Relaxed point defects in Hf7SiO16 (P1)

Each is one defect in a periodic cell, named by the atoms that it adds and removes. Nearby atoms may have rearranged, and its site needn't be the most stable one. Unless it was free, the lattice is the bulk crystal's, which may come from another functional.

O in place of one Hf atom (Hf27O65Si4, charge -4), loosely relaxed in r2SCAN:
96
Lattice="-6.8453 7.3323 0.0054 -0.9916 -0.922 -10.0242 -7.7716 -7.3639 0.0145" pbc="T T T"
Hf -8.259 -1.089 -9.917
O -4.816 -2.206 -9.462
O -6.772 -4.636 -9.299
O -2.986 -0.581 -9.291
O -10.215 -0.617 -9.198
O -6.289 3.065 -9.198
O -8.956 -6.049 -9.096
O -12.279 -2.022 -9.099
O -8.324 1.285 -9.127
O -8.957 -2.814 -8.886
O -4.938 0.802 -8.831
O -10.392 2.828 -8.691
O -8.428 4.601 -8.738
O -12.165 0.622 -8.647
O -11.101 -4.467 -8.484
O -14.507 -0.87 -8.383
O -6.918 -0.947 -8.334
Hf -7.197 -6.171 -7.851
Hf -10.636 -2.379 -7.857
Hf -6.71 1.196 -7.856
Hf -3.577 -2.439 -7.798
Hf -10.08 0.975 -7.764
Hf -2.877 1.002 -7.773
Hf -6.171 4.654 -7.762
O -8.094 -0.616 -7.486
O -3.55 -0.689 -6.753
O -6.667 2.901 -6.773
O -7.393 -4.667 -6.659
O -9.022 -6.696 -6.626
O -4.991 -3.126 -6.6
O -12.281 -2.925 -6.562
O -10.512 -0.719 -6.595
O -8.587 1.397 -6.353
O -10.034 -3.422 -6.113
O -13.342 0.066 -6.129
O -6.069 0.377 -6.104
O -9.602 3.893 -6.114
O -7.249 5.192 -6.116
O -11.151 1.725 -5.987
O -3.767 1.834 -5.967
O -7.419 -2.117 -5.412
Si -4.334 -4.027 -5.34
Si -11.554 -3.949 -5.26
Hf -7.925 3.315 -5.252
Hf -8.304 -3.881 -5.158
Hf -7.813 -0.234 -5.221
Hf -8.242 -7.786 -5.131
Hf -11.697 -0.137 -5.035
Hf -4.455 -0.052 -5.026
O -5.765 -4.115 -4.276
O -5.265 3.402 -4.336
O -4.344 -1.915 -4.226
O -8.154 -5.705 -4.053
O -11.514 -1.95 -4.099
O -2.272 -0.306 -4.143
O -10.415 -4.267 -3.896
O -9.412 -0.329 -3.909
O -7.682 1.763 -3.892
O -9.971 3.091 -3.905
O -13.612 -0.559 -3.65
O -6.357 -0.425 -3.674
O -7.716 4.769 -3.681
O -11.528 0.976 -3.365
O -4.286 1.077 -3.372
O -8.27 -2.815 -3.281
Hf -6.186 -2.445 -3.086
Hf -2.774 -2.116 -2.891
Hf -2.23 1.334 -2.863
Hf -5.622 4.862 -2.932
Hf -6.519 -5.898 -2.657
Hf -9.55 1.35 -2.686
Hf -10.035 -2.064 -2.635
Hf -6.098 1.385 -2.525
O -4.52 -2.619 -1.857
O -6.621 -4.146 -1.798
O -11.809 -2.683 -1.691
O -2.838 -0.456 -1.662
O -6.229 3.206 -1.71
O -8.316 -6.313 -1.648
O -7.852 0.922 -1.523
O -10.244 -0.4 -1.432
O -8.976 4.085 -1.276
O -7.008 -1.678 -1.19
O -6.633 5.683 -1.173
O -3.171 1.832 -1.077
O -9.493 -3.248 -0.999
O -10.518 1.957 -0.943
O -5.291 0.461 -0.785
O -12.662 0.567 -0.773
Si -3.593 0.264 -0.264
Hf -7.627 -3.392 -0.195
Hf -4.013 -3.496 -0.131
Si -11.003 0.441 -0.064
Hf -3.503 3.551 -0.104
Hf -7.35 4.034 -0.128
Hf -0.045 -0.022 -0.007

O in place of one Hf atom (Hf27O65Si4, charge -6), loosely relaxed in r2SCAN:
96
Lattice="-6.8453 7.3323 0.0054 -0.9916 -0.922 -10.0242 -7.7716 -7.3639 0.0145" pbc="T T T"
Hf -7.775 6.302 -10.008
O -4.943 -1.953 -9.214
O -2.813 -0.605 -9.165
O -6.213 3.017 -9.166
O -10.072 -0.74 -9.066
O -8.358 1.266 -9.144
O -8.852 -5.981 -9.007
O -12.217 -2.125 -9.02
O -6.562 -4.352 -8.916
O -8.761 -2.932 -8.777
O -4.884 0.752 -8.81
O -10.458 2.819 -8.773
O -8.336 4.552 -8.783
O -12.223 0.587 -8.702
O -11.014 -4.486 -8.445
O -7.161 -0.864 -8.369
O -14.45 -0.895 -8.326
Hf -3.373 -2.347 -7.964
Hf -7.159 -6.175 -7.761
Hf -10.554 -2.421 -7.775
Hf -10.173 0.955 -7.816
Hf -6.729 1.129 -7.843
Hf -6.78 -2.732 -7.672
Hf -2.786 1.001 -7.737
Hf -6.154 4.582 -7.696
O -4.984 -2.977 -6.758
O -6.885 2.861 -6.779
O -10.735 -0.726 -6.665
O -3.446 -0.703 -6.695
O -8.948 -6.653 -6.585
O -7.433 -4.479 -6.604
O -8.551 0.82 -6.619
O -12.271 -3.038 -6.535
O -9.587 3.779 -6.423
O -6.063 0.244 -6.156
O -13.335 0.174 -6.076
O -11.166 1.821 -6.076
O -7.217 5.221 -6.061
O -9.979 -3.395 -5.962
O -7.7 -2.021 -6.026
O -3.673 1.868 -5.882
Si -4.263 -3.94 -5.461
Si -11.49 -3.866 -5.167
Hf -8.018 3.449 -5.154
Hf -8.177 -7.725 -5.045
Hf -7.952 -0.251 -4.955
Hf -4.441 0.059 -5.043
Hf -11.649 -0.03 -4.9
Hf -8.222 -3.825 -4.844
O -5.74 -3.711 -4.562
O -7.501 1.761 -4.219
O -5.187 3.349 -4.243
O -9.933 3.473 -4.168
O -8.159 -5.783 -4.086
O -11.577 -2.015 -4.14
O -4.282 -1.689 -4.101
O -9.753 -0.258 -4.11
O -2.168 -0.317 -4.013
O -10.23 -4.169 -3.749
O -8.185 -2.072 -3.667
O -6.28 -0.388 -3.719
O -13.562 -0.558 -3.578
O -7.663 4.776 -3.621
O -11.778 1.331 -3.524
O -4.208 1.124 -3.334
Hf -6.027 -2.331 -3.06
Hf -5.591 4.866 -2.901
Hf -2.75 -2.095 -2.823
Hf -2.207 1.325 -2.782
Hf -10.036 -1.957 -2.689
Hf -6.147 1.48 -2.654
O -7.299 -3.967 -2.616
Hf -6.504 -5.864 -2.457
O -4.482 -2.731 -1.853
O -11.778 -2.718 -1.694
O -7.705 0.881 -1.651
O -6.244 3.228 -1.709
O -8.325 -6.329 -1.529
O -2.884 -0.443 -1.511
O -10.162 -0.715 -1.255
O -6.853 -1.757 -1.156
O -9.017 4.055 -1.244
O -6.687 5.633 -1.194
O -9.369 -3.271 -1.069
O -3.117 1.876 -1
O -5.929 -4.686 -0.876
O -10.341 1.636 -0.874
O -12.595 0.203 -0.799
O -5.293 0.559 -0.813
Hf -7.492 -3.505 -0.358
Hf -10.893 3.36 -0.283
Si -3.706 0.382 -0.189
Hf -7.386 3.948 -0.166
Hf -7.265 -0.096 -0.06
Si -10.971 0.256 -0.13
Hf -3.405 3.623 -0.08

O in place of one Hf atom (Hf27O65Si4, charge +3, atomic moments summing to 0.9 μB), loosely relaxed in r2SCAN:
96
Lattice="-6.8453 7.3323 0.0054 -0.9916 -0.922 -10.0242 -7.7716 -7.3639 0.0145" pbc="T T T"
Hf -1.088 -0.923 -10.019
O -6.828 -4.639 -9.306
O -10.176 -0.632 -9.258
O -12.299 -2.097 -9.245
O -3.039 -0.611 -9.201
O -8.966 -6.091 -9.088
O -8.332 1.261 -9.136
O -6.298 3.086 -9.122
O -5.279 -1.513 -9.021
O -8.876 -2.718 -8.865
O -12.186 0.631 -8.809
O -4.871 0.975 -8.815
O -8.479 4.611 -8.693
O -10.914 -4.393 -8.649
O -6.599 -1.046 -8.514
O -10.638 2.932 -8.537
O -14.541 -0.842 -8.319
Hf -7.188 -6.228 -7.991
Hf -10.679 -2.366 -7.951
Hf -3.444 -2.295 -7.851
Hf -10.16 0.922 -7.845
Hf -2.904 1.12 -7.761
Hf -6.686 1.215 -7.83
Hf -6.353 4.63 -7.684
O -6.484 -3.214 -7.196
O -8.436 0.468 -6.823
O -7.047 -4.394 -6.71
O -5.266 -3.095 -6.74
O -12.451 -3.007 -6.651
O -10.771 -0.735 -6.749
O -3.293 -0.656 -6.653
O -7.093 2.868 -6.731
O -8.933 -6.059 -6.473
O -10.165 -3.383 -6.186
O -13.403 0.281 -6.166
O -5.99 0.208 -6.148
O -3.846 1.898 -5.992
O -9.86 3.974 -6.04
O -7.37 5.303 -6.018
O -10.976 1.67 -5.943
Hf -8.626 -4.201 -5.284
Si -11.712 -3.834 -5.278
Hf -8.282 -7.586 -5.129
O -7.756 -2.276 -5.12
Hf -11.779 -0.169 -5.088
Hf -7.714 -0.153 -5.084
Si -10.98 3.083 -5.07
Hf -8.026 3.541 -5.056
Hf -4.353 -0.018 -4.96
O -5.565 -4.001 -4.307
O -11.636 -2.098 -4.307
O -5.439 3.355 -4.317
O -7.721 1.67 -4.111
O -8.142 -5.652 -3.974
O -4.181 -1.824 -4.009
O -9.473 -0.437 -4.013
O -2.205 -0.193 -4
O -10.384 -4.213 -3.942
O -9.827 3.003 -3.84
O -8.083 -2.742 -3.736
O -13.652 -0.532 -3.739
O -6.246 -0.452 -3.658
O -7.778 4.798 -3.513
O -11.566 0.955 -3.423
O -4.238 1.164 -3.358
Hf -5.947 -2.425 -2.952
Hf -5.71 4.912 -2.951
Hf -10.134 -2.086 -2.784
Hf -2.24 1.451 -2.753
Hf -9.541 1.198 -2.733
Hf -6.513 -5.923 -2.578
Hf -2.727 -1.917 -2.585
Hf -6.071 1.501 -2.626
O -6.656 -4.104 -1.845
O -11.84 -2.566 -1.776
O -7.834 0.931 -1.651
O -6.235 3.267 -1.721
O -8.329 -6.304 -1.604
O -4.465 -2.586 -1.636
O -10.247 -0.487 -1.524
O -2.952 -0.302 -1.424
O -9.421 -3.235 -1.285
O -7.016 -1.668 -1.248
O -6.683 5.715 -1.16
O -10.526 1.809 -1.057
O -9.012 4.1 -1.076
O -3.185 2.056 -1.031
O -12.694 0.524 -0.781
O -5.345 0.713 -0.838
Hf -7.696 -3.33 -0.178
Si -11.035 0.312 -0.176
Si -3.714 0.649 -0.17
Hf -11.283 -3.553 -0.099
Hf -10.864 3.508 -0.114
Hf -7.273 4.008 -0.146
Hf -7.197 -0.119 -0.006

O in place of one Hf atom (Hf27O65Si4, charge +1, atomic moments summing to 0.9 μB), loosely relaxed in r2SCAN:
96
Lattice="-6.8453 7.3323 0.0054 -0.9916 -0.922 -10.0242 -7.7716 -7.3639 0.0145" pbc="T T T"
O -6.825 -4.646 -9.257
O -12.273 -2.095 -9.217
O -10.167 -0.622 -9.245
O -3.044 -0.622 -9.218
O -8.963 -6.099 -9.132
O -8.317 1.256 -9.149
O -6.3 3.101 -9.111
O -5.284 -1.541 -9.033
O -8.868 -2.707 -8.836
O -12.194 0.625 -8.817
O -4.887 0.975 -8.846
O -8.482 4.607 -8.7
O -10.93 -4.409 -8.561
O -10.598 2.906 -8.603
O -6.604 -1.048 -8.503
O -14.529 -0.857 -8.356
Hf -7.199 -6.233 -7.965
Hf -10.652 -2.375 -7.911
Hf -3.467 -2.327 -7.848
Hf -10.17 0.939 -7.837
Hf -2.87 1.087 -7.75
Hf -6.692 1.251 -7.823
Hf -6.317 4.646 -7.668
O -6.424 -3.282 -7.119
O -8.456 0.609 -6.789
O -10.737 -0.728 -6.73
O -3.358 -0.676 -6.674
O -7.05 2.903 -6.724
O -8.929 -6.229 -6.565
O -7.031 -4.47 -6.634
O -5.106 -3.14 -6.586
O -12.41 -3.006 -6.614
O -13.374 0.217 -6.176
O -10.12 -3.381 -6.128
O -6.007 0.287 -6.139
O -9.79 3.973 -6.082
O -11.032 1.707 -5.958
O -3.808 1.877 -5.972
O -7.345 5.31 -6.013
O -7.606 -2.163 -5.693
Si -11.652 -3.874 -5.257
Si -11.105 3.189 -5.161
Hf -8.27 -7.574 -5.144
Hf -8.485 -3.919 -5.118
Hf -7.741 -0.274 -5.14
Hf -11.751 -0.164 -5.066
Hf -8.046 3.526 -5.058
Hf -4.389 -0.04 -4.985
O -5.386 3.349 -4.294
O -5.679 -4.063 -4.24
O -11.614 -2.061 -4.245
O -4.259 -1.877 -4.072
O -7.742 1.704 -4.085
O -8.141 -5.629 -4.025
O -9.501 -0.39 -4.046
O -2.226 -0.231 -4.028
O -10.393 -4.209 -3.905
O -9.911 3.046 -3.893
O -13.647 -0.523 -3.721
O -6.293 -0.453 -3.672
O -8.207 -2.707 -3.501
O -7.785 4.788 -3.519
O -11.562 0.959 -3.406
O -4.256 1.126 -3.369
Hf -6.069 -2.437 -2.96
Hf -5.677 4.914 -2.941
Hf -10.081 -2.092 -2.752
Hf -9.544 1.241 -2.778
Hf -2.25 1.421 -2.793
Hf -6.099 1.509 -2.658
Hf -6.514 -5.895 -2.619
Hf -2.78 -1.954 -2.637
O -6.66 -4.124 -1.769
O -8.336 -6.329 -1.651
O -11.837 -2.609 -1.75
O -4.506 -2.609 -1.674
O -7.845 0.93 -1.653
O -6.264 3.264 -1.728
O -10.233 -0.47 -1.526
O -2.974 -0.339 -1.449
O -6.995 -1.661 -1.202
O -6.67 5.706 -1.155
O -9.459 -3.181 -1.126
O -10.513 1.823 -1.063
O -3.17 2.033 -1.055
O -9.024 4.111 -1.116
O -5.351 0.712 -0.852
O -12.685 0.518 -0.806
Si -11.025 0.316 -0.179
Si -3.721 0.635 -0.189
Hf -7.299 4.013 -0.151
Hf -4.045 -3.819 -0.139
Hf -11.261 -3.584 -0.075
Hf -7.687 -3.321 -0.138
Hf -7.198 -0.097 0.006
Hf -0.091 0 -0.016

O in place of one Hf atom (Hf27O65Si4, charge -1, atomic moments summing to 0.9 μB), loosely relaxed in r2SCAN:
96
Lattice="-6.8453 7.3323 0.0054 -0.9916 -0.922 -10.0242 -7.7716 -7.3639 0.0145" pbc="T T T"
Hf -5.029 -4.596 -10.006
Hf -8.344 -0.908 -9.944
Hf -1.025 -0.883 -9.889
O -2.989 -0.622 -9.259
O -8.885 -6.112 -9.166
O -4.967 -2.141 -9.202
O -10.312 -0.632 -9.194
O -6.804 -4.335 -9.105
O -12.339 -1.99 -9.143
O -8.469 1.125 -9.033
O -6.135 2.997 -9.015
O -10.964 -4.489 -8.788
O -4.98 0.663 -8.839
O -12.262 0.793 -8.793
O -8.883 -2.755 -8.725
O -8.302 4.781 -8.582
O -10.567 2.898 -8.515
O -7.149 -0.878 -8.328
O -14.433 -0.787 -8.271
Hf -10.752 -2.368 -7.875
Hf -3.347 -2.409 -7.867
Hf -6.804 1.225 -7.91
Hf -7.23 -6.139 -7.821
Hf -10.115 1.016 -7.771
Hf -2.945 1.031 -7.844
Hf -6.744 -2.724 -7.661
Hf -6.313 4.599 -7.743
O -7.409 -4.459 -6.685
O -12.349 -3.048 -6.662
O -10.717 -0.702 -6.677
O -3.442 -0.709 -6.732
O -6.94 2.886 -6.722
O -9.04 -6.497 -6.629
O -5.077 -2.98 -6.567
O -8.551 0.915 -6.502
O -10.116 -3.49 -6.188
O -6.092 0.237 -6.146
O -13.353 0.297 -6.092
O -3.861 1.782 -6.08
O -9.657 3.943 -6.062
O -7.782 -2.072 -6.026
O -11.106 1.845 -5.894
O -7.21 5.259 -5.948
Si -11.599 -4.021 -5.379
Hf -8.233 -7.633 -5.153
Si -4.319 -3.896 -5.233
Hf -8.473 -3.872 -5.074
Hf -7.783 -0.307 -5.098
Hf -4.462 -0.1 -5.084
Hf -7.96 3.42 -5.107
Hf -11.701 -0.027 -5.008
O -5.266 3.382 -4.433
O -5.776 -3.972 -4.232
O -4.265 -1.966 -4.187
O -11.529 -1.913 -4.161
O -8.162 -5.631 -4
O -10.409 -4.298 -3.988
O -2.188 -0.338 -4.048
O -9.521 -0.234 -3.993
O -7.644 1.719 -3.981
O -9.901 3.161 -3.823
O -6.294 -0.537 -3.675
O -8.193 -2.536 -3.56
O -13.633 -0.533 -3.648
O -7.669 4.661 -3.494
O -4.246 1.037 -3.44
O -11.57 1.066 -3.317
Hf -5.538 4.814 -3.048
Hf -6.086 -2.453 -2.856
Hf -2.722 -2.016 -2.835
Hf -2.257 1.332 -2.801
Hf -10.056 -1.921 -2.713
Hf -9.538 1.395 -2.722
Hf -6.552 -5.915 -2.57
Hf -6.027 1.427 -2.534
O -5.609 3.165 -1.753
O -6.721 -4.13 -1.667
O -4.37 -2.716 -1.728
O -11.813 -2.329 -1.691
O -8.323 -6.463 -1.633
O -7.838 1.077 -1.587
O -2.94 -0.472 -1.544
O -10.166 -0.344 -1.457
O -9.528 -3.293 -1.285
O -6.943 5.565 -1.182
O -7.139 -1.673 -1.141
O -8.763 4.217 -1.075
O -3.163 1.831 -1.044
O -10.479 1.97 -0.976
O -12.672 0.516 -0.772
O -5.344 0.455 -0.811
O -7.513 4.43 -0.584
Hf -3.707 3.62 -0.317
Hf -7.902 -3.33 -0.145
Si -3.702 0.339 -0.142
Si -11.006 0.412 -0.089

O in place of one Hf atom (Hf27O65Si4, charge -3, atomic moments summing to 0.9 μB), loosely relaxed in r2SCAN:
96
Lattice="-6.8453 7.3323 0.0054 -0.9916 -0.922 -10.0242 -7.7716 -7.3639 0.0145" pbc="T T T"
Hf -8.351 -0.921 -9.927
Hf -1.035 -0.942 -9.88
O -4.966 -2.147 -9.207
O -2.987 -0.637 -9.244
O -8.882 -6.128 -9.149
O -6.789 -4.367 -9.139
O -12.344 -2.006 -9.105
O -10.279 -0.641 -9.123
O -8.455 1.115 -8.994
O -6.1 2.963 -8.997
O -10.944 -4.509 -8.806
O -4.984 0.623 -8.833
O -8.873 -2.779 -8.709
O -12.245 0.712 -8.684
O -8.276 4.728 -8.569
O -10.563 2.885 -8.54
O -7.142 -0.902 -8.319
O -14.446 -0.808 -8.245
Hf -3.319 -2.434 -7.901
Hf -2.927 0.998 -7.857
Hf -6.787 1.198 -7.878
Hf -7.211 -6.158 -7.821
Hf -10.732 -2.359 -7.844
Hf -6.731 -2.76 -7.693
Hf -10.123 1.015 -7.747
Hf -6.308 4.578 -7.74
O -7.397 -4.47 -6.692
O -12.318 -3.079 -6.679
O -3.421 -0.736 -6.734
O -6.917 2.867 -6.703
O -9.034 -6.509 -6.607
O -5.069 -2.971 -6.588
O -10.691 -0.713 -6.614
O -8.546 0.913 -6.469
O -10.091 -3.527 -6.212
O -6.094 0.202 -6.114
O -13.34 0.297 -6.069
O -3.865 1.74 -6.119
O -9.638 3.936 -6.117
O -7.775 -2.079 -6.034
O -7.187 5.249 -5.95
O -11.124 1.862 -5.909
Si -11.563 -4.089 -5.414
Si -4.307 -3.855 -5.246
Hf -8.225 -7.655 -5.136
Hf -8.455 -3.891 -5.071
Hf -7.813 -0.318 -5.058
Hf -4.449 -0.168 -5.073
Hf -7.951 3.43 -5.101
Hf -11.684 0.027 -4.962
O -5.178 3.397 -4.454
O -5.809 -3.942 -4.278
O -4.23 -2.026 -4.205
O -10.385 -4.393 -4.054
O -11.44 -1.847 -4.102
O -8.136 -5.642 -3.986
O -2.155 -0.368 -4.02
O -7.561 1.776 -3.957
O -9.473 -0.097 -3.883
O -9.915 3.139 -3.93
O -13.586 -0.526 -3.656
O -6.293 -0.548 -3.663
O -8.238 -2.492 -3.599
O -4.263 1.014 -3.462
O -7.59 4.644 -3.497
O -11.576 1.13 -3.269
Hf -5.469 4.808 -3.072
Hf -6.137 -2.457 -2.881
Hf -2.268 1.282 -2.804
Hf -2.701 -2.166 -2.689
Hf -10.007 -1.81 -2.642
Hf -6.578 -5.941 -2.528
Hf -6.026 1.428 -2.531
Hf -9.549 1.597 -2.542
O -5.499 3.145 -1.765
O -6.774 -4.137 -1.698
O -4.562 -2.563 -1.691
O -11.777 -2.291 -1.672
O -8.358 -6.452 -1.604
O -7.824 1.067 -1.563
O -3.027 -0.478 -1.549
O -9.201 3.632 -1.457
O -10.158 -0.306 -1.354
O -9.534 -3.308 -1.302
O -7.247 -1.667 -1.157
O -6.48 5.609 -1.198
O -7.826 5.742 -1.138
O -3.175 1.807 -1.046
O -10.746 1.872 -0.906
O -5.375 0.449 -0.79
O -12.736 0.467 -0.726
Hf -3.716 3.602 -0.353
Hf -3.943 -3.654 -0.098
Hf -7.91 -3.351 -0.134
Si -3.732 0.318 -0.143
Si -11.092 0.387 -0.024

O in place of one Hf atom (Hf27O65Si4, charge -5, atomic moments summing to 0.9 μB), loosely relaxed in r2SCAN:
96
Lattice="-6.8453 7.3323 0.0054 -0.9916 -0.922 -10.0242 -7.7716 -7.3639 0.0145" pbc="T T T"
Hf -7.788 6.311 -10.002
O -4.956 -1.943 -9.182
O -6.222 3.012 -9.168
O -10.114 -0.723 -9.101
O -2.813 -0.603 -9.15
O -8.372 1.277 -9.138
O -8.838 -5.989 -8.999
O -6.571 -4.324 -8.973
O -12.237 -2.127 -9.044
O -8.769 -2.902 -8.754
O -4.882 0.758 -8.807
O -10.466 2.833 -8.763
O -8.331 4.557 -8.777
O -12.226 0.611 -8.715
O -11.005 -4.483 -8.457
O -7.176 -0.843 -8.371
O -14.456 -0.877 -8.318
Hf -3.365 -2.343 -7.942
Hf -6.729 1.146 -7.853
Hf -7.14 -6.186 -7.765
Hf -10.587 -2.406 -7.809
Hf -10.175 0.968 -7.819
Hf -6.739 -2.701 -7.702
Hf -2.784 1.006 -7.735
Hf -6.18 4.59 -7.702
O -6.895 2.874 -6.778
O -7.39 -4.465 -6.665
O -4.98 -2.971 -6.73
O -10.725 -0.723 -6.681
O -3.422 -0.696 -6.678
O -8.548 0.834 -6.626
O -8.946 -6.583 -6.544
O -12.302 -3.022 -6.547
O -9.583 3.771 -6.417
O -6.063 0.237 -6.171
O -13.325 0.182 -6.065
O -11.15 1.811 -6.06
O -7.234 5.249 -6.059
O -10.027 -3.401 -6.023
O -7.704 -2.028 -6.033
O -3.716 1.876 -5.908
Si -4.259 -3.95 -5.438
Si -11.544 -3.866 -5.181
Hf -4.445 0.072 -5.051
Hf -8.015 3.464 -5.144
Hf -8.177 -7.712 -5.046
Hf -8.319 -3.847 -5.004
Hf -7.939 -0.237 -5.011
Hf -11.626 -0.06 -4.913
O -5.721 -3.739 -4.519
O -5.241 3.342 -4.26
O -11.593 -2.045 -4.156
O -7.523 1.755 -4.234
O -9.924 3.494 -4.156
O -4.278 -1.662 -4.08
O -9.698 -0.389 -4.121
O -8.103 -5.69 -4.03
O -2.15 -0.281 -4
O -10.276 -4.203 -3.811
O -6.327 -0.399 -3.725
O -8.159 -2.337 -3.615
O -13.564 -0.553 -3.578
O -7.665 4.798 -3.613
O -11.718 1.266 -3.503
O -4.225 1.12 -3.335
Hf -6.007 -2.323 -3.069
Hf -5.597 4.86 -2.901
Hf -2.744 -2.081 -2.812
Hf -2.218 1.343 -2.767
Hf -10.026 -2.014 -2.689
Hf -6.166 1.489 -2.672
Hf -6.477 -5.954 -2.478
O -7.105 -3.975 -2.332
O -4.484 -2.737 -1.841
O -11.767 -2.744 -1.71
O -6.24 3.234 -1.714
O -7.72 0.928 -1.65
O -8.322 -6.349 -1.538
O -2.899 -0.444 -1.495
O -10.154 -0.729 -1.283
O -6.873 -1.72 -1.152
O -9.01 4.069 -1.231
O -6.672 5.639 -1.188
O -9.355 -3.297 -1.064
O -3.125 1.874 -0.994
O -5.943 -4.725 -0.887
O -10.362 1.645 -0.897
O -12.586 0.194 -0.806
O -5.305 0.57 -0.809
Hf -7.5 -3.454 -0.271
Hf -10.847 3.381 -0.283
Si -10.945 0.245 -0.151
Si -3.724 0.386 -0.182
Hf -7.366 3.955 -0.168
Hf -7.275 -0.064 -0.074
Hf -3.414 3.616 -0.075

O in place of one Si atom (Hf28O65Si3, charge -2), loosely relaxed in r2SCAN:
96
Lattice="-6.8453 7.3323 0.0054 -0.9916 -0.922 -10.0242 -7.7716 -7.3639 0.0145" pbc="T T T"
Hf -8.298 -0.922 -9.968
Hf -1.056 -0.881 -10.017
Hf -4.901 -4.502 -9.902
O -3.079 -0.648 -9.281
O -8.87 -6.179 -9.169
O -6.863 -4.416 -9.22
O -8.297 1.207 -9.133
O -6.348 2.953 -9.14
O -12.314 -2.604 -9.024
O -4.998 -2.569 -9.015
O -10.066 -0.67 -8.988
O -4.887 0.835 -8.844
O -8.783 -2.789 -8.679
O -8.324 4.71 -8.689
O -10.735 -4.533 -8.641
O -10.069 2.892 -8.647
O -14.29 -0.874 -8.471
O -7.019 -0.91 -8.372
O -12.033 1.337 -8.386
Hf -7.139 -6.225 -7.873
Hf -10.693 -2.375 -7.86
Hf -3.385 -2.448 -7.777
Hf -2.871 0.991 -7.754
Hf -6.721 1.115 -7.82
Hf -6.231 4.567 -7.753
Hf -6.724 -2.824 -7.74
Hf -10.126 0.936 -7.734
O -8.999 -6.636 -6.657
O -7.447 -4.525 -6.747
O -10.817 -0.74 -6.662
O -3.477 -0.728 -6.697
O -6.93 2.84 -6.725
O -8.466 0.752 -6.58
O -12.386 -3.055 -6.53
O -5.042 -3.128 -6.52
O -10.121 -3.403 -6.11
O -7.675 -2.1 -6.066
O -13.383 0.221 -6.105
O -6.035 0.206 -6.086
O -7.239 5.242 -6.057
O -3.792 1.833 -5.971
O -9.624 3.893 -6.049
O -11.039 1.758 -5.829
Si -4.287 -4.016 -5.188
Si -11.638 -3.912 -5.224
Hf -8.449 -3.828 -5.152
Hf -8.271 -7.726 -5.125
Hf -7.78 -0.38 -5.066
Hf -7.935 3.448 -5.074
Hf -11.728 -0.103 -4.992
Hf -4.411 -0.079 -4.978
O -5.787 -4.053 -4.191
O -11.635 -2.019 -4.188
O -9.615 -0.245 -4.2
O -5.367 3.33 -4.227
O -8.229 -5.615 -4.134
O -4.312 -1.929 -4.086
O -2.264 -0.286 -4.072
O -7.713 1.699 -4.001
O -10.401 -4.207 -3.905
O -9.943 3.159 -3.815
O -13.648 -0.479 -3.67
O -8.172 -2.454 -3.639
O -6.304 -0.451 -3.611
O -7.739 4.824 -3.568
O -4.257 1.107 -3.373
O -11.587 1.002 -3.3
Hf -2.246 1.39 -2.853
Hf -5.648 4.953 -2.88
Hf -6.592 -5.724 -2.822
Hf -6.091 -2.395 -2.816
Hf -10.044 -2.022 -2.763
Hf -2.792 -2.08 -2.692
Hf -9.559 1.232 -2.695
Hf -6.078 1.56 -2.621
O -6.84 -4.052 -1.783
O -8.342 -6.337 -1.721
O -11.809 -2.484 -1.685
O -9.738 -0.474 -1.705
O -6.207 3.299 -1.68
O -4.496 -2.653 -1.643
O -7.795 1.148 -1.558
O -2.943 -0.372 -1.517
O -9.464 -3.179 -1.177
O -9.016 3.989 -1.163
O -7.034 -1.642 -1.096
O -3.129 2.066 -1.102
O -6.678 5.714 -1.127
O -12.892 0.775 -0.977
O -10.833 1.945 -1.029
O -5.257 0.619 -0.799
O -11.55 0.819 -0.437
Si -3.614 0.671 -0.291
Hf -7.807 -3.364 -0.088
Hf -11.258 -3.503 -0.029
Hf -7.323 4.007 -0.045
